Relaxed structures from a DFT study of the reaction O-H* + SiMe3(NHSiMe3) → O-SiMe2(NHSiMe3)* + CH4 (first ligand exchange) on amorphous SiO2 with 4.1 OH per nm²

They can include metastable forms, forms that only their symmetry keeps from distorting, and reference structures, such as a clean host or a free molecule. Many lattices were held, and may come from another functional. Learned potentials proposed many of the starting structures, and made any amorphous part.

A slab (6 C, 31 H, 1 N, 60 O and 31 Si atoms), relaxed in r2SCAN+rVV10 with the first 34 atoms held:
129
Lattice="12.0481 0 0 -0.1842 12.0409 0 0 0 27.5" pbc="T T F"
H 6.495 8.504 6
H 1.397 2.37 6.221
H 5.891 4.253 6.189
H 11.44 11.547 6.236
O 0.269 11.59 6.618
O 0.771 2.226 6.933
O 8.161 3.645 7.092
H 10.634 4.226 7.212
Si 6.606 3.958 7.436
Si 6.571 8.685 7.449
Si 0.771 0.764 7.654
O 7.192 10.182 7.744
H 2.94 4.14 7.884
Si 9.444 3.98 8.027
O 5.941 2.668 8.148
O 7.549 7.546 8.092
O 5.076 8.57 8.086
O 2.237 0.405 8.21
O 6.488 5.182 8.481
O 9.145 0.083 8.704
O 11.695 0.874 8.784
O 9.067 5.368 8.81
O 3.884 10.753 8.875
O 9.703 2.679 8.951
Si 7.654 6.183 8.968
Si 7.948 10.878 9
Si 3.326 0.06 9.346
Si 10.2 1.178 9.301
Si 4.285 9.267 9.312
O 8.806 9.659 9.647
O 2.968 8.441 9.835
O 6.863 11.426 10.101
O 5.329 9.28 10.562
O 2.308 11.819 10.685
Si 3.022 4.299 9.328
O 3.025 5.896 9.445
O 4.471 1.163 9.66
Si 5.363 2.514 9.666
O 4.39 3.75 9.992
O 1.814 3.601 10.156
O 7.322 6.418 10.534
Si 2.855 7.015 10.567
O 6.532 2.606 10.8
O 10.346 1.099 10.905
Si 9.194 9.474 11.219
O 1.412 6.769 11.268
O 11.738 3.284 11.538
O 10.668 10.02 11.53
O 4.141 7.021 11.57
O 9.04 3.188 11.745
Si 1.307 3.317 11.671
O 9.006 7.958 11.71
Si 7.104 11.492 11.701
Si 10.455 2.381 11.902
Si 4.97 8.391 11.908
Si 7.615 2.439 11.995
Si 7.666 7.072 11.966
Si 2.003 0.28 12.14
O 7.958 0.859 12.077
O 8.164 10.355 12.106
O 1.957 1.915 12.209
O 0.319 11.808 12.395
O 6.415 7.987 12.491
O 1.707 4.573 12.653
Si 1.18 6.125 12.748
O 5.843 11.316 12.7
Si 11.397 10.611 12.848
O 3.985 9.237 12.864
O 7.955 6.025 13.153
O 2.761 11.596 13.25
O 10.705 1.873 13.404
O 11.724 6.142 13.352
O 0.195 9.361 13.424
O 7.131 2.802 13.5
O 1.964 7.205 13.693
O 10.316 11.286 13.89
Si 3.37 10.262 13.955
H 4.017 4.574 14.316
Si 5.952 11.28 14.346
Si 1.155 8.46 14.382
H 8.018 10.405 14.418
Si 10.305 0.76 14.501
H 4.69 6.192 14.517
H 5.748 4.778 14.566
H 3.676 1.851 14.697
Si 8.275 6.418 14.719
O 9.723 7.164 14.735
O 7.154 10.3 14.839
O 6.235 0.746 14.89
O 8.781 1.127 14.93
Si 7.353 1.909 14.86
C 4.766 5.156 14.863
Si 11.213 6.562 14.868
O 2.289 9.492 14.893
O 4.576 10.694 14.931
H 2.364 2.965 15.112
H 7.107 8.325 15.115
H 2.14 1.23 15.318
O 7.152 7.385 15.346
C 2.87 2.041 15.411
O 0.164 7.734 15.437
O 8.489 5.091 15.613
O 11.304 0.816 15.772
H 7.848 4.367 15.799
O 11.254 5.282 15.855
H 10.356 4.942 16.021
O 7.138 2.883 16.128
H 11.384 1.645 16.252
H 1.951 5.169 16.413
H 6.195 3.002 16.501
Si 4.446 5.086 16.699
H 2.653 6.756 16.709
C 2.709 5.7 16.998
H 5.211 0.349 17.21
Si 3.478 2.133 17.166
N 4.696 3.413 17.249
H 5.579 7.15 17.472
H 6.661 5.777 17.624
H 3.438 11.744 17.624
C 5.62 6.092 17.738
C 4.288 0.562 17.753
H 1.408 3.317 17.925
H 2.419 5.637 18.051
H 5.09 3.438 18.189
H 1.371 1.591 18.322
C 2.013 2.478 18.28
H 4.53 0.631 18.819
H 5.347 5.998 18.795
H 2.32 2.701 19.307

A slab (6 C, 31 H, 1 N, 60 O and 31 Si atoms), relaxed in r2SCAN+rVV10 with the first 34 atoms held:
129
Lattice="12.0481 0 0 -0.1842 12.0409 0 0 0 27.5" pbc="T T F"
H 6.495 8.504 6
H 1.397 2.37 6.221
H 5.891 4.253 6.189
H 11.44 11.547 6.236
O 0.269 11.59 6.618
O 0.771 2.226 6.933
O 8.161 3.645 7.092
H 10.634 4.226 7.212
Si 6.606 3.958 7.436
Si 6.571 8.685 7.449
Si 0.771 0.764 7.654
O 7.192 10.182 7.744
H 2.94 4.14 7.884
Si 9.444 3.98 8.027
O 5.941 2.668 8.148
O 7.549 7.546 8.092
O 5.076 8.57 8.086
O 2.237 0.405 8.21
O 6.488 5.182 8.481
O 9.145 0.083 8.704
O 11.695 0.874 8.784
O 9.067 5.368 8.81
O 3.884 10.753 8.875
O 9.703 2.679 8.951
Si 7.654 6.183 8.968
Si 7.948 10.878 9
Si 3.326 0.06 9.346
Si 10.2 1.178 9.301
Si 4.285 9.267 9.312
O 8.806 9.659 9.647
O 2.968 8.441 9.835
O 6.863 11.426 10.101
O 5.329 9.28 10.562
O 2.308 11.819 10.685
Si 3.023 4.297 9.329
O 3.029 5.894 9.454
O 4.47 1.163 9.66
Si 5.368 2.511 9.665
O 4.389 3.745 9.996
O 1.812 3.606 10.159
O 7.32 6.418 10.533
Si 2.857 7.018 10.569
O 6.547 2.608 10.78
O 10.369 1.106 10.902
Si 9.186 9.474 11.222
O 1.415 6.775 11.275
O 10.662 10.017 11.531
O 11.739 3.293 11.557
O 4.139 7.027 11.581
Si 1.306 3.316 11.673
O 9.013 7.954 11.707
Si 7.11 11.505 11.706
O 9.048 3.191 11.765
Si 10.458 2.377 11.914
Si 4.982 8.393 11.91
O 8.004 0.863 12.02
Si 7.62 2.432 11.988
Si 7.679 7.063 11.967
Si 2 0.279 12.136
O 8.146 10.343 12.108
O 1.959 1.915 12.21
O 0.32 11.802 12.387
O 6.422 7.974 12.493
O 1.717 4.572 12.659
Si 1.18 6.122 12.748
O 5.861 11.394 12.732
Si 11.403 10.602 12.841
O 4.016 9.245 12.88
O 7.961 6.005 13.142
O 2.757 11.593 13.245
O 10.724 1.85 13.409
O 11.727 6.146 13.353
O 0.217 9.351 13.402
O 7.073 2.772 13.462
H 5.393 5.124 13.489
O 1.976 7.188 13.706
O 10.34 11.263 13.903
Si 3.385 10.274 13.956
H 3.938 4.542 14.329
C 4.831 5.16 14.425
Si 1.165 8.458 14.373
Si 5.951 11.361 14.386
Si 10.266 0.739 14.489
H 8.018 10.499 14.54
H 4.584 6.199 14.641
H 3.413 1.705 14.713
Si 8.29 6.351 14.724
O 9.713 7.169 14.719
O 8.721 1.052 14.826
Si 7.351 1.979 14.893
Si 11.202 6.572 14.864
O 2.307 9.482 14.89
O 7.125 10.343 14.874
O 4.569 10.737 14.939
O 6.204 0.811 14.98
H 7.112 8.27 15.047
H 2.151 2.882 15.109
H 5.544 4.726 15.152
H 1.835 1.163 15.316
O 7.146 7.342 15.325
C 2.607 1.934 15.415
O 0.171 7.737 15.433
O 8.482 5.046 15.612
O 11.201 0.823 15.814
H 7.887 4.129 15.811
O 11.232 5.302 15.866
H 10.319 4.96 15.983
O 7.259 3.006 16.081
H 11.13 1.628 16.334
H 2.214 5.197 16.337
H 3.064 6.733 16.612
C 2.922 5.716 16.987
H 5.514 2.849 17.087
Si 4.539 4.856 17.12
H 4.883 0.174 17.195
Si 3.245 2.019 17.155
N 4.557 3.21 17.226
H 6.163 6.695 17.173
H 3.09 11.638 17.627
H 6.879 5.161 17.701
C 5.98 5.78 17.739
C 3.979 0.424 17.755
H 1.333 3.45 17.912
H 2.468 5.79 17.982
C 1.874 2.579 18.292
H 1.145 1.766 18.389
H 4.236 0.49 18.816
H 5.769 6.041 18.784
H 2.238 2.809 19.297

A slab (6 C, 31 H, 1 N, 60 O and 31 Si atoms), relaxed in r2SCAN+rVV10 with the first 34 atoms held:
129
Lattice="12.0481 0 0 -0.1842 12.0409 0 0 0 27.5" pbc="T T F"
H 6.495 8.504 6
H 1.397 2.37 6.221
H 5.891 4.253 6.189
H 11.44 11.547 6.236
O 0.269 11.59 6.618
O 0.771 2.226 6.933
O 8.161 3.645 7.092
H 10.634 4.226 7.212
Si 6.606 3.958 7.436
Si 6.571 8.685 7.449
Si 0.771 0.764 7.654
O 7.192 10.182 7.744
H 2.94 4.14 7.884
Si 9.444 3.98 8.027
O 5.941 2.668 8.148
O 7.549 7.546 8.092
O 5.076 8.57 8.086
O 2.237 0.405 8.21
O 6.488 5.182 8.481
O 9.145 0.083 8.704
O 11.695 0.874 8.784
O 9.067 5.368 8.81
O 3.884 10.753 8.875
O 9.703 2.679 8.951
Si 7.654 6.183 8.968
Si 7.948 10.878 9
Si 3.326 0.06 9.346
Si 10.2 1.178 9.301
Si 4.285 9.267 9.312
O 8.806 9.659 9.647
O 2.968 8.441 9.835
O 6.863 11.426 10.101
O 5.329 9.28 10.562
O 2.308 11.819 10.685
Si 3.023 4.298 9.329
O 3.036 5.896 9.453
O 4.471 1.162 9.66
Si 5.367 2.511 9.664
O 4.386 3.742 9.997
O 1.807 3.613 10.155
O 7.319 6.421 10.533
Si 2.859 7.018 10.569
O 6.547 2.609 10.778
O 10.37 1.108 10.902
Si 9.185 9.474 11.222
O 1.415 6.773 11.271
O 10.66 10.019 11.531
O 11.736 3.296 11.558
O 4.138 7.029 11.583
Si 1.303 3.319 11.669
O 9.012 7.954 11.707
Si 7.11 11.505 11.706
O 9.046 3.192 11.767
Si 10.456 2.378 11.915
Si 4.982 8.395 11.911
O 8.005 0.863 12.016
Si 7.618 2.431 11.985
Si 7.677 7.064 11.967
Si 1.999 0.28 12.135
O 8.145 10.343 12.109
O 1.957 1.916 12.198
O 0.32 11.803 12.389
O 6.421 7.975 12.496
O 1.717 4.573 12.656
Si 1.179 6.122 12.746
O 5.863 11.399 12.736
Si 11.402 10.603 12.842
O 4.014 9.25 12.877
O 7.96 6.003 13.139
O 2.756 11.601 13.248
O 10.723 1.849 13.409
O 11.727 6.146 13.35
O 0.215 9.35 13.401
O 7.063 2.767 13.458
H 5.43 5.092 13.511
O 1.976 7.188 13.704
O 10.34 11.263 13.905
Si 3.383 10.277 13.956
H 3.958 4.544 14.345
C 4.832 5.19 14.42
Si 1.164 8.457 14.372
Si 5.949 11.361 14.39
Si 10.26 0.739 14.487
H 8.012 10.487 14.534
H 3.298 1.791 14.643
H 4.556 6.232 14.563
Si 8.295 6.333 14.724
O 9.711 7.166 14.717
O 8.713 1.049 14.818
Si 7.344 1.976 14.888
Si 11.2 6.57 14.862
O 2.304 9.483 14.888
O 7.122 10.341 14.879
O 4.566 10.737 14.94
O 6.197 0.811 14.989
H 2.065 3.008 15.013
H 7.104 8.241 15.066
H 1.688 1.299 15.202
H 5.539 4.834 15.198
C 2.482 2.043 15.324
O 7.145 7.312 15.339
O 0.17 7.735 15.431
O 8.494 5.02 15.593
O 11.186 0.829 15.819
H 7.878 4.083 15.812
O 11.23 5.299 15.862
H 10.315 4.954 15.968
O 7.258 3.008 16.075
H 11.109 1.638 16.332
H 2.272 5.346 16.329
H 3.218 6.817 16.641
C 3.01 5.803 16.991
H 4.58 0.132 17.126
Si 3.073 2.086 17.081
H 5.389 2.761 17.093
Si 4.566 4.836 17.11
N 4.46 3.19 17.193
H 6.316 6.549 17.205
H 2.744 11.709 17.527
C 3.688 0.441 17.677
H 1.214 3.613 17.783
H 6.906 4.967 17.756
C 6.056 5.651 17.77
H 2.559 5.881 17.987
C 1.706 2.721 18.182
H 0.941 1.941 18.268
H 3.933 0.474 18.742
H 5.835 5.935 18.806
H 2.056 2.941 19.196

A slab (6 C, 31 H, 1 N, 60 O and 31 Si atoms), relaxed in r2SCAN+rVV10 with the first 34 atoms held:
129
Lattice="12.0481 0 0 -0.1842 12.0409 0 0 0 27.5" pbc="T T F"
H 6.495 8.504 6
H 1.397 2.37 6.221
H 5.891 4.253 6.189
H 11.44 11.547 6.236
O 0.269 11.59 6.618
O 0.771 2.226 6.933
O 8.161 3.645 7.092
H 10.634 4.226 7.212
Si 6.606 3.958 7.436
Si 6.571 8.685 7.449
Si 0.771 0.764 7.654
O 7.192 10.182 7.744
H 2.94 4.14 7.884
Si 9.444 3.98 8.027
O 5.941 2.668 8.148
O 7.549 7.546 8.092
O 5.076 8.57 8.086
O 2.237 0.405 8.21
O 6.488 5.182 8.481
O 9.145 0.083 8.704
O 11.695 0.874 8.784
O 9.067 5.368 8.81
O 3.884 10.753 8.875
O 9.703 2.679 8.951
Si 7.654 6.183 8.968
Si 7.948 10.878 9
Si 3.326 0.06 9.346
Si 10.2 1.178 9.301
Si 4.285 9.267 9.312
O 8.806 9.659 9.647
O 2.968 8.441 9.835
O 6.863 11.426 10.101
O 5.329 9.28 10.562
O 2.308 11.819 10.685
Si 3.015 4.295 9.329
O 3.002 5.891 9.453
O 4.47 1.166 9.66
Si 5.363 2.517 9.669
O 4.39 3.756 9.99
O 1.815 3.582 10.156
O 7.316 6.422 10.532
Si 2.847 7.018 10.57
O 6.522 2.611 10.817
O 10.338 1.086 10.904
Si 9.202 9.472 11.215
O 1.405 6.788 11.278
O 11.733 3.264 11.537
O 10.681 10.008 11.515
O 4.141 7.022 11.561
O 9.037 3.179 11.743
Si 1.302 3.31 11.673
O 9.006 7.958 11.708
Si 7.105 11.48 11.701
Si 10.448 2.366 11.903
Si 4.965 8.392 11.908
Si 7.613 2.433 12.005
Si 7.662 7.077 11.962
Si 2.009 0.28 12.144
O 7.945 0.852 12.08
O 8.18 10.356 12.106
O 1.958 1.915 12.226
O 0.327 11.799 12.39
O 6.411 7.988 12.496
O 1.682 4.576 12.642
Si 1.165 6.126 12.749
O 5.849 11.275 12.697
Si 11.414 10.592 12.834
H 4.939 4.834 12.852
O 3.968 9.234 12.855
O 7.956 6.023 13.141
O 11.705 6.161 13.346
O 2.768 11.605 13.259
O 10.689 1.851 13.404
O 0.213 9.338 13.396
O 7.168 2.783 13.526
O 1.96 7.186 13.71
C 4.712 4.73 13.913
O 10.337 11.251 13.887
Si 3.363 10.258 13.954
H 4.281 3.745 14.096
H 4.006 5.505 14.21
Si 5.958 11.233 14.342
Si 1.157 8.451 14.383
H 8.005 10.319 14.42
Si 10.317 0.722 14.494
H 5.63 4.836 14.489
Si 8.274 6.376 14.712
O 9.703 7.158 14.751
O 7.141 10.236 14.845
O 6.253 0.699 14.879
O 8.79 1.052 14.933
Si 7.371 1.853 14.858
Si 11.204 6.571 14.869
O 2.281 9.492 14.893
O 4.575 10.668 14.931
H 3.684 1.404 15.178
H 7.006 8.195 15.169
O 7.115 7.26 15.397
O 0.149 7.747 15.437
O 8.53 5.022 15.556
H 7.877 4.31 15.703
O 11.322 0.802 15.76
H 2.02 1.349 15.769
H 2.92 2.865 15.824
O 11.268 5.294 15.856
C 3.011 1.781 15.952
H 10.383 4.912 15.993
O 7.153 2.824 16.119
H 11.449 1.659 16.176
H 4.535 4.437 16.835
H 5.999 5.342 17.207
H 3.695 10.919 17.322
C 5.375 4.504 17.532
Si 6.344 2.93 17.604
Si 3.599 1.325 17.667
N 5.318 1.593 17.859
H 2.074 11.301 17.9
C 3.133 11.555 18.01
H 5.8 0.748 18.144
H 4.975 4.751 18.52
H 8.426 3.777 18.624
H 2.751 3.418 18.725
H 8.281 2.03 18.837
H 1.553 2.127 18.805
C 7.721 2.971 18.846
C 2.623 2.344 18.893
H 3.428 11.297 19.033
H 2.921 2.127 19.923
H 7.34 3.123 19.859

A slab (6 C, 31 H, 1 N, 60 O and 31 Si atoms), relaxed in r2SCAN+rVV10 with the first 34 atoms held:
129
Lattice="12.0481 0 0 -0.1842 12.0409 0 0 0 27.5" pbc="T T F"
H 6.495 8.504 6
H 1.397 2.37 6.221
H 5.891 4.253 6.189
H 11.44 11.547 6.235
O 0.269 11.591 6.618
O 0.771 2.226 6.933
O 8.161 3.645 7.092
H 10.633 4.226 7.212
Si 6.606 3.958 7.436
Si 6.571 8.685 7.449
Si 0.771 0.764 7.654
O 7.192 10.182 7.743
H 2.94 4.14 7.884
Si 9.444 3.98 8.027
O 5.941 2.668 8.148
O 7.549 7.546 8.092
O 5.076 8.57 8.086
O 2.237 0.405 8.21
O 6.488 5.182 8.481
O 9.145 0.083 8.704
O 11.695 0.874 8.784
O 9.067 5.368 8.81
O 3.884 10.753 8.875
O 9.703 2.679 8.951
Si 7.654 6.183 8.968
Si 7.948 10.878 9
Si 3.326 0.06 9.347
Si 10.2 1.178 9.301
Si 4.285 9.267 9.312
O 8.806 9.659 9.647
O 2.968 8.441 9.835
O 6.863 11.426 10.101
O 5.329 9.28 10.562
O 2.308 11.819 10.685
Si 3.021 4.296 9.325
O 3.025 5.893 9.451
O 4.473 1.162 9.66
Si 5.367 2.513 9.67
O 4.386 3.745 9.993
O 1.804 3.594 10.138
O 7.318 6.421 10.534
Si 2.853 7.017 10.566
O 6.533 2.614 10.807
O 10.353 1.1 10.904
Si 9.194 9.472 11.216
O 1.403 6.777 11.258
O 11.727 3.292 11.539
O 10.676 10.005 11.503
O 4.133 7.027 11.577
Si 1.296 3.316 11.653
O 9.003 7.959 11.712
Si 7.105 11.492 11.705
O 9.04 3.183 11.779
Si 10.455 2.374 11.911
Si 4.963 8.398 11.911
O 7.972 0.858 12.046
Si 7.609 2.432 12.012
Si 7.659 7.078 11.965
Si 2.007 0.282 12.14
O 8.171 10.355 12.108
O 1.939 1.916 12.199
O 0.331 11.783 12.385
O 6.408 7.992 12.495
O 1.708 4.573 12.628
Si 1.181 6.121 12.732
O 5.858 11.33 12.723
Si 11.417 10.577 12.819
O 3.973 9.258 12.85
O 7.954 6.036 13.156
O 2.764 11.626 13.267
O 10.741 1.845 13.405
O 11.731 6.127 13.354
O 0.204 9.317 13.386
O 7.118 2.761 13.517
O 1.973 7.191 13.682
O 10.348 11.233 13.882
Si 3.37 10.278 13.954
Si 1.169 8.448 14.366
H 7.985 10.342 14.39
Si 5.953 11.275 14.376
Si 10.305 0.716 14.466
H 2.399 3.023 14.515
Si 8.285 6.416 14.717
O 9.737 7.162 14.738
O 8.767 1.003 14.845
O 7.136 10.254 14.842
Si 7.372 1.872 14.882
Si 11.227 6.555 14.868
O 2.277 9.502 14.878
O 4.569 10.686 14.94
O 6.242 0.722 14.957
H 7.029 8.255 15.148
H 3.994 2.778 15.23
C 2.918 2.679 15.411
O 7.144 7.324 15.39
O 0.178 7.732 15.434
H 2.707 1.611 15.538
O 8.434 5.044 15.58
O 11.286 0.922 15.752
O 11.132 5.285 15.847
H 2.375 5.857 15.755
H 9.365 4.89 15.851
H 7.567 3.706 16.079
O 7.228 2.789 16.18
H 11.845 4.673 16.242
H 11.332 0.206 16.391
H 0.334 2.676 16.512
C 2.779 5.472 16.695
H 3.859 5.649 16.677
Si 2.41 3.658 16.908
N 0.655 3.467 17.075
H 9.745 2.742 17.492
H 2.356 6.072 17.507
H 9.637 4.434 18.002
H 4.431 3.166 18.189
C 10.011 3.447 18.287
C 3.363 3.018 18.382
H 3.207 1.945 18.528
Si 11.847 3.474 18.618
H 0.025 5.92 18.905
H 0.017 1.045 19.106
H 9.461 3.14 19.182
H 3.125 3.526 19.32
C 0.27 5.041 19.511
C 0.222 1.973 19.651
H 1.334 5.088 19.756
H 1.269 1.951 19.958
H 11.762 5.123 20.45
H 11.655 1.955 20.557

A slab (6 C, 31 H, 1 N, 60 O and 31 Si atoms), relaxed in r2SCAN+rVV10 with the first 34 atoms held:
129
Lattice="12.0481 0 0 -0.1842 12.0409 0 0 0 27.5" pbc="T T F"
H 6.495 8.504 6
H 1.397 2.37 6.221
H 5.891 4.253 6.189
H 11.44 11.547 6.235
O 0.269 11.591 6.618
O 0.771 2.226 6.933
O 8.161 3.645 7.092
H 10.633 4.226 7.212
Si 6.606 3.958 7.436
Si 6.571 8.685 7.449
Si 0.771 0.764 7.654
O 7.192 10.182 7.743
H 2.94 4.14 7.884
Si 9.444 3.98 8.027
O 5.941 2.668 8.148
O 7.549 7.546 8.092
O 5.076 8.57 8.086
O 2.237 0.405 8.21
O 6.488 5.182 8.481
O 9.145 0.083 8.704
O 11.695 0.874 8.784
O 9.067 5.368 8.81
O 3.884 10.753 8.875
O 9.703 2.679 8.951
Si 7.654 6.183 8.968
Si 7.948 10.878 9
Si 3.326 0.06 9.347
Si 10.2 1.178 9.301
Si 4.285 9.267 9.312
O 8.806 9.659 9.647
O 2.968 8.441 9.835
O 6.863 11.426 10.101
O 5.329 9.28 10.562
O 2.308 11.819 10.685
Si 3.019 4.292 9.327
O 3.01 5.888 9.458
O 4.472 1.163 9.662
Si 5.367 2.514 9.669
O 4.388 3.748 9.992
O 1.81 3.574 10.139
O 7.323 6.42 10.535
Si 2.847 7.018 10.569
O 6.538 2.615 10.8
O 10.354 1.096 10.904
Si 9.196 9.476 11.216
O 1.396 6.78 11.262
O 11.735 3.281 11.548
O 10.678 10.012 11.507
O 4.133 7.026 11.574
Si 1.305 3.31 11.658
O 9.007 7.962 11.71
Si 7.106 11.493 11.705
O 9.045 3.181 11.778
Si 10.457 2.368 11.914
Si 4.965 8.395 11.91
Si 7.611 2.435 12.008
Si 7.664 7.079 11.966
Si 2.016 0.279 12.143
O 7.969 0.86 12.051
O 8.175 10.36 12.108
O 1.95 1.914 12.219
O 0.342 11.782 12.401
O 6.411 7.99 12.491
O 1.72 4.576 12.618
Si 1.186 6.123 12.739
O 5.86 11.327 12.723
Si 11.416 10.579 12.826
O 3.98 9.253 12.855
O 7.963 6.043 13.159
O 2.781 11.623 13.261
O 10.736 1.833 13.406
O 11.747 6.105 13.385
O 0.194 9.317 13.402
O 7.109 2.777 13.506
O 1.979 7.205 13.675
O 10.358 11.243 13.895
Si 3.38 10.276 13.956
Si 1.174 8.45 14.371
H 8.011 10.384 14.438
Si 5.958 11.284 14.376
Si 10.289 0.72 14.485
Si 8.293 6.434 14.719
O 9.752 7.168 14.74
O 6.232 0.738 14.942
O 8.759 1.04 14.855
Si 7.357 1.896 14.876
Si 11.238 6.554 14.892
O 2.277 9.513 14.879
O 7.145 10.275 14.852
O 4.578 10.685 14.943
H 1.899 1.797 14.969
H 2.367 4.82 14.951
H 7.055 8.29 15.143
O 7.156 7.356 15.378
O 0.197 7.728 15.448
H 3.571 1.707 15.526
O 8.423 5.065 15.59
O 11.171 0.899 15.842
H 11.951 0.346 15.945
C 2.532 1.78 15.864
H 3.874 4.874 15.856
H 9.344 4.92 15.893
O 11.118 5.304 15.893
C 2.786 4.827 15.959
H 7.537 3.732 16.073
O 7.195 2.816 16.169
H 11.8 4.693 16.334
H 2.313 0.866 16.429
H 2.459 5.745 16.459
H 0.049 2.706 16.555
Si 2.245 3.313 16.896
N 0.497 3.4 17.161
H 9.522 2.928 17.585
H 9.657 4.615 18.121
H 4.278 3.025 18.195
C 9.888 3.58 18.386
C 3.237 3.225 18.473
Si 11.705 3.332 18.713
H 11.485 0.878 18.877
H 3.226 4.171 19.019
H 2.921 2.431 19.153
H 9.304 3.335 19.279
H 0.345 5.649 19.268
C 11.923 1.656 19.511
H 0.923 1.399 19.683
C 0.302 4.697 19.806
H 1.296 4.486 20.206
H 11.41 1.612 20.477
H 11.677 4.832 20.658

A slab (6 C, 31 H, 1 N, 60 O and 31 Si atoms), relaxed in r2SCAN+rVV10 with the first 34 atoms held:
129
Lattice="12.0481 0 0 -0.1842 12.0409 0 0 0 27.5" pbc="T T F"
H 6.495 8.504 6
H 1.397 2.37 6.221
H 5.891 4.253 6.189
H 11.44 11.547 6.235
O 0.269 11.591 6.618
O 0.771 2.226 6.933
O 8.161 3.645 7.092
H 10.633 4.226 7.212
Si 6.606 3.958 7.436
Si 6.571 8.685 7.449
Si 0.771 0.764 7.654
O 7.192 10.182 7.743
H 2.94 4.14 7.884
Si 9.444 3.98 8.027
O 5.941 2.668 8.148
O 7.549 7.546 8.092
O 5.076 8.57 8.086
O 2.237 0.405 8.21
O 6.488 5.182 8.481
O 9.145 0.083 8.704
O 11.695 0.874 8.784
O 9.067 5.368 8.81
O 3.884 10.753 8.875
O 9.703 2.679 8.951
Si 7.654 6.183 8.968
Si 7.948 10.878 9
Si 3.326 0.06 9.347
Si 10.2 1.178 9.301
Si 4.285 9.267 9.312
O 8.806 9.659 9.647
O 2.968 8.441 9.835
O 6.863 11.426 10.101
O 5.329 9.28 10.562
O 2.308 11.819 10.685
Si 3.016 4.296 9.33
O 3.004 5.892 9.462
O 4.471 1.166 9.663
Si 5.367 2.517 9.67
O 4.386 3.751 9.99
O 1.81 3.59 10.158
O 7.319 6.418 10.536
Si 2.849 7.021 10.575
O 6.535 2.629 10.804
O 10.355 1.087 10.902
Si 9.198 9.473 11.215
O 1.408 6.791 11.289
O 10.686 9.998 11.492
O 11.735 3.267 11.556
O 4.135 7.029 11.579
Si 1.302 3.311 11.673
O 9.003 7.958 11.712
Si 7.112 11.489 11.705
O 9.056 3.177 11.77
Si 10.46 2.35 11.922
Si 4.963 8.401 11.911
O 7.97 0.862 12.026
Si 7.621 2.435 11.998
Si 7.655 7.082 11.965
Si 2.017 0.287 12.141
O 8.182 10.36 12.106
O 1.963 1.921 12.229
O 0.34 11.793 12.372
O 6.409 8 12.491
O 1.688 4.574 12.651
O 5.868 11.326 12.727
Si 1.178 6.125 12.757
Si 11.436 10.575 12.8
O 3.969 9.257 12.851
O 7.934 6.046 13.169
O 0.253 9.317 13.334
O 2.771 11.629 13.27
O 10.733 1.81 13.411
O 11.715 6.154 13.362
O 7.149 2.763 13.51
O 1.972 7.177 13.726
H 4.201 4.024 13.868
O 10.392 11.213 13.885
Si 3.375 10.28 13.956
H 4.343 5.767 14.166
Si 1.177 8.465 14.362
Si 5.957 11.287 14.38
Si 10.307 0.682 14.493
H 5.694 4.69 14.524
C 4.604 4.776 14.554
H 8.032 10.46 14.59
Si 8.232 6.472 14.724
O 9.691 7.212 14.731
O 8.742 0.919 14.792
Si 11.182 6.633 14.844
O 6.225 0.744 14.946
Si 7.399 1.849 14.854
O 2.285 9.509 14.887
O 7.128 10.271 14.875
O 4.576 10.684 14.939
H 7.03 8.35 15.141
H 1.668 4.022 15.44
O 7.1 7.407 15.361
O 0.144 7.788 15.419
O 8.36 5.124 15.633
H 2.475 0.729 15.815
O 11.083 0.876 15.887
H 9.272 4.97 15.945
O 11.079 5.369 15.865
H 12.031 0.726 15.977
H 7.606 3.709 16.036
H 1.82 5.711 16.013
H 11.897 4.922 16.125
O 7.33 2.772 16.16
C 2.07 4.667 16.23
Si 3.95 4.542 16.288
H 1.39 1.901 16.602
C 2.111 1.096 16.78
H 5.366 2.782 16.782
N 4.375 2.987 16.892
H 4.327 6.905 16.969
H 1.62 4.397 17.192
H 1.61 0.28 17.313
H 4.941 11.989 17.292
C 4.586 5.92 17.373
H 5.677 5.884 17.448
Si 3.54 1.783 17.799
C 4.742 0.419 18.2
H 4.179 5.847 18.386
H 5.596 0.805 18.766
H 4.084 11.68 18.805
H 2.125 3.295 19.212
C 2.823 2.47 19.386
H 2.282 1.699 19.943
H 3.621 2.85 20.031
